Relaxed point defects in GaAs2O6 (P63)

Each is one defect in a periodic cell, named by the atoms that it adds and removes. Nearby atoms may have rearranged, and its site needn't be the most stable one. Unless it was free, the lattice is the bulk crystal's, which may come from another functional.

One O vacancy (As24Ga12O71), relaxed in r2SCAN:
107
Lattice="8.4003 0 -7.5487 -4.2002 7.2749 -7.5487 8.4003 14.5498 -7.5487" pbc="T T T"
O 12.993 18.601 -19.462
Ga 12.605 16.977 -18.553
O 9.981 19.822 -18.462
O 9.824 14.927 -17.165
O 8.05 13.102 -17.107
As 11.371 14.178 -17.091
O 12.41 15.523 -17.103
O 7.339 15.566 -17.105
As 7.21 17.279 -17.086
O 11.447 17.852 -17.082
As 6.611 12.176 -17.043
As 8.427 14.552 -16.098
O 5.767 12.664 -15.697
O 11.412 13.316 -15.662
O 8.029 17.789 -15.724
Ga 12.605 16.973 -15.613
Ga 12.644 12.167 -14.777
O 8.825 11.349 -14.681
Ga 4.179 12.146 -14.735
O 5.396 15.824 -14.701
O 13.806 15.804 -14.716
O 10.999 16.506 -14.697
O 4.623 18.628 -14.701
O 4.716 8.717 -13.585
As 6.168 9.765 -13.577
O 8.725 15.99 -13.367
O 5.338 6.275 -13.313
O 2.855 6.914 -13.317
O 13.759 11.245 -13.314
O 5.265 11.277 -13.324
O 2.788 11.573 -13.292
O 11.264 11.604 -13.315
As 9.586 11.853 -13.273
O 4.339 13.625 -13.293
O 9.461 13.557 -13.31
O 12.848 13.576 -13.305
O 6.965 14.135 -13.334
As 5.43 14.916 -13.304
As 13.91 14.906 -13.317
As 10.165 16.917 -13.318
O 7.053 18.822 -13.314
As 5.373 19.118 -13.292
As 4.334 7.47 -12.397
As 8.366 14.582 -12.307
O 6.763 9.31 -12.017
O 1.226 8.567 -11.937
O 9.584 8.552 -11.892
O 8.823 11.33 -11.895
Ga 4.235 12.065 -11.857
O 5.427 15.845 -11.917
O 2.601 16.507 -11.928
Ga 12.591 12.126 -11.837
Ga -0.024 9.657 -11.056
Ga 8.303 9.695 -11.03
O 3.827 10.423 -10.963
O 12.126 10.504 -10.957
O 7.244 5.986 -10.884
O 5.825 12.57 -10.941
O 3.042 13.205 -10.889
O 11.402 13.33 -10.931
O 3.843 5.841 -9.621
O 5.615 7.681 -9.578
O -0.182 8.293 -9.573
O 1.408 10.289 -9.58
As 6.645 12.179 -9.552
O 8.084 13.114 -9.611
As 7.228 2.716 -9.525
O 5.546 2.975 -9.52
As 2.422 4.884 -9.532
As -1.236 6.948 -9.527
As 7.156 6.921 -9.51
O 3.106 8.283 -9.451
O 8.195 8.261 -9.54
As 3.095 9.991 -9.541
O 9.736 10.254 -9.523
O 7.24 10.589 -9.54
O 7.332 15.555 -9.512
O -1.165 10.574 -9.419
As 4.235 7.213 -8.532
As 8.384 14.502 -8.502
O 8.038 3.276 -8.185
Ga 0.166 9.829 -8.185
O 3.833 10.549 -8.157
O 5.845 12.627 -8.154
O 1.627 5.314 -8.13
O -1.148 6.044 -8.131
O 7.162 6.026 -8.103
Ga 8.422 9.726 -8.066
Ga 0.011 4.836 -7.222
O 6.799 9.283 -7.171
O 4.575 4.051 -7.144
O 0.863 8.5 -7.114
O 2.731 6.972 -5.896
O 1.157 3.952 -5.771
O 4.556 8.725 -5.82
As 5.99 9.667 -5.769
As 5.317 4.548 -5.735
O 0.175 6.256 -5.715
O 5.198 6.259 -5.738
As 1.16 7.628 -5.724
As 4.119 7.326 -4.787
O 2.544 1.943 -4.351
O 4.512 4.03 -4.362
Ga -0.012 4.799 -4.276
O -0.456 3.172 -3.412
O 1.639 5.186 -3.391
O 1.442 0.464 -1.903
